Relaxed crystal structures

EuBiSe2F (P4/nmm), relaxed in r2SCAN:
{"group": "P4/nmm", "origin": 2, "cell": {"a": 4.162, "c": 14.091}, "sites": [["Eu", "2c", 0.25, 0.25, 0.1015], ["Bi", "2c", 0.25, 0.25, 0.6258], ["Se", "2c", 0.25, 0.25, 0.3881], ["Se", "2c", 0.25, 0.25, 0.8171], ["F", "2a", 0.75, 0.25, 0]]}

EuBiS2F (P4/nmm), relaxed in r2SCAN:
{"group": "P4/nmm", "origin": 2, "cell": {"a": 4.039, "c": 13.524}, "sites": [["Eu", "2c", 0.25, 0.25, 0.1095], ["Bi", "2c", 0.25, 0.25, 0.6263], ["S", "2c", 0.25, 0.25, 0.3811], ["S", "2c", 0.25, 0.25, 0.8149], ["F", "2a", 0.75, 0.25, 0]]}

NaEuPt2Tl (Cc), relaxed in r2SCAN:
{"group": "Cc", "cell": {"a": 10.055, "b": 5.698, "c": 8.305, "beta": 105.29}, "sites": [["Eu", "4a", 0.352, 0.1488, 0.355], ["Na", "4a", 0.6492, 0.8535, 0.6528], ["Pt", "4a", 0.1389, 0.1395, 0.0082], ["Pt", "4a", 0.8628, 0.8574, 0.9994], ["Tl", "4a", 0.0006, 0.1596, 0.253]]}

Eu2PtAsCl (R3m), relaxed in r2SCAN:
{"group": "R3m", "cell": {"a": 4.352, "c": 22.851}, "sites": [["Eu", "3a", 0, 0, 0.089], ["Eu", "3a", 0, 0, 0.9245], ["Pt", "3a", 0, 0, 0.6787], ["As", "3a", 0, 0, 0.3347], ["Cl", "3a", 0, 0, 0.5081]]}

Eu2PtPCl (R3m), relaxed in r2SCAN:
{"group": "R3m", "cell": {"a": 4.215, "c": 23.135}, "sites": [["Eu", "3a", 0, 0, 0.08], ["Eu", "3a", 0, 0, 0.9167], ["Pt", "3a", 0, 0, 0.6685], ["P", "3a", 0, 0, 0.3271], ["Cl", "3a", 0, 0, 0.4991]]}

Eu2PtSbCl (R3m), relaxed in r2SCAN:
{"group": "R3m", "cell": {"a": 4.54, "c": 22.907}, "sites": [["Eu", "3a", 0, 0, 0.084], ["Eu", "3a", 0, 0, 0.9126], ["Pt", "3a", 0, 0, 0.6742], ["Sb", "3a", 0, 0, 0.3266], ["Cl", "3a", 0, 0, 0.5014]]}

Eu2Ir2Sn (Cmmm), relaxed in r2SCAN:
{"group": "Cmmm", "cell": {"a": 4.166, "b": 13.512, "c": 4.334}, "sites": [["Eu", "4j", 0, 0.3648, 0.5], ["Ir", "4i", 0, 0.1999, 0], ["Sn", "2a", 0, 0, 0]]}
